Relaxed point defects in BiZr4Te3 (Pmmn)

Each is one defect in a periodic cell, named by the atoms that it adds and removes. Nearby atoms may have rearranged, and its site needn't be the most stable one. Unless it was free, the lattice is the bulk crystal's, which may come from another functional.

One Zr vacancy (Bi8Te24Zr31), relaxed in r2SCAN+rVV10:
63
Lattice="0 10.7275 -7.1509 -10.7284 0 7.1509 -21.4569 21.4551 14.3018" pbc="T T T"
Te -1.348 10.726 -5.656
Zr -4.023 8.046 -2.669
Zr -1.337 5.35 -2.645
Zr -6.709 10.741 -2.645
Zr -6.709 16.078 -2.645
Te -6.708 13.409 -1.408
Bi -4.06 2.682 1.328
Te -9.387 8.025 1.43
Bi -9.387 13.409 1.444
Te -6.717 5.346 1.461
Te -6.698 10.726 1.495
Te -12.076 16.093 1.495
Te -12.058 21.473 1.461
Zr -9.387 10.703 2.637
Zr -6.712 2.682 2.703
Zr -6.704 8.038 2.658
Zr -12.09 13.409 2.653
Zr -12.07 18.781 2.658
Zr -9.387 2.682 4.519
Zr -9.387 8.043 4.482
Zr -12.069 10.729 4.503
Zr -14.751 13.409 4.518
Zr -12.069 16.089 4.503
Zr -14.752 18.773 4.482
Zr -17.435 21.457 4.503
Zr -17.435 26.817 4.503
Te -12.033 13.409 5.573
Te -17.47 24.137 5.573
Te -9.387 5.366 5.708
Te -14.764 10.717 5.697
Te -14.764 16.102 5.697
Bi -12.073 8.033 5.825
Bi -17.43 18.761 5.825
Bi -14.715 13.409 8.479
Bi -20.116 24.137 8.477
Te -14.752 8.046 8.599
Te -17.427 16.093 8.646
Te -20.116 18.793 8.581
Te -17.445 21.473 8.612
Te -22.787 26.801 8.612
Zr -14.757 5.37 9.813
Zr -14.746 10.722 9.813
Zr -17.414 13.409 9.804
Zr -20.116 16.116 9.788
Zr -17.433 18.781 9.809
Zr -20.116 21.454 9.822
Zr -22.799 29.493 9.809
Zr -22.791 24.137 9.854
Zr -20.116 18.775 11.633
Zr -22.794 21.468 11.657
Zr -25.481 24.137 11.669
Te -20.116 10.749 12.702
Te -20.116 16.07 12.702
Te -25.467 21.445 12.847
Te -25.467 26.829 12.847
Te -22.795 24.137 12.894
Bi -22.802 18.786 12.976
Bi -28.159 29.513 12.976
Te -25.48 18.773 15.75
Zr -25.475 16.097 16.964
Zr -25.485 21.449 16.964
Zr -30.844 26.82 16.972
Te -30.844 21.453 20.009

One Te vacancy (Bi8Te23Zr32), relaxed in r2SCAN+rVV10:
63
Lattice="0 10.7275 -7.1509 -10.7284 0 7.1509 -21.4569 21.4551 14.3018" pbc="T T T"
Te -1.349 10.743 -5.695
Zr -1.342 5.356 -2.671
Zr -4.018 8.046 -2.674
Zr -6.705 16.084 -2.671
Zr -6.712 10.727 -2.639
Te -6.703 13.416 -1.432
Bi -4.023 2.682 1.327
Bi -9.387 13.448 1.345
Te -9.387 8.046 1.423
Te -6.697 5.348 1.456
Te -6.697 10.743 1.456
Te -12.017 16.136 1.476
Te -12.017 21.411 1.476
Zr -6.694 8.046 2.636
Zr -9.387 10.732 2.642
Zr -12.069 13.422 2.685
Zr -12.001 18.773 2.707
Zr -9.387 8.046 4.439
Zr -9.387 2.676 4.509
Zr -12.07 10.735 4.48
Zr -14.752 13.409 4.496
Zr -12.062 16.092 4.512
Zr -14.756 18.773 4.477
Zr -17.433 21.463 4.48
Zr -17.441 26.82 4.512
Te -9.387 5.38 5.68
Te -14.746 10.722 5.688
Te -12.072 13.403 5.719
Te -14.757 16.097 5.688
Te -17.431 24.13 5.719
Bi -12.047 8.046 5.823
Bi -17.457 18.773 5.823
Bi -14.752 13.409 8.478
Bi -20.116 24.099 8.496
Te -14.714 8.046 8.6
Te -17.486 16.136 8.627
Te -17.486 21.411 8.627
Te -22.806 26.803 8.607
Zr -14.737 5.372 9.806
Zr -14.737 10.719 9.806
Zr -17.435 13.422 9.836
Zr -22.797 24.124 9.836
Zr -22.81 29.501 9.787
Zr -20.116 16.161 9.856
Zr -17.502 18.773 9.858
Zr -20.116 21.385 9.856
Zr -20.116 18.773 11.621
Zr -25.48 24.137 11.647
Zr -20.116 13.415 11.659
Zr -22.791 21.454 11.663
Te -20.116 10.711 12.831
Te -25.486 21.449 12.839
Te -25.474 26.825 12.839
Te -20.116 16.093 12.876
Te -22.8 24.143 12.87
Bi -22.805 18.773 13.007
Bi -28.156 29.501 13.007
Te -25.517 18.773 15.751
Zr -30.844 26.814 16.944
Zr -25.495 16.1 16.957
Zr -25.495 21.447 16.957
Zr -28.163 24.124 16.987
Te -30.844 21.453 20.027
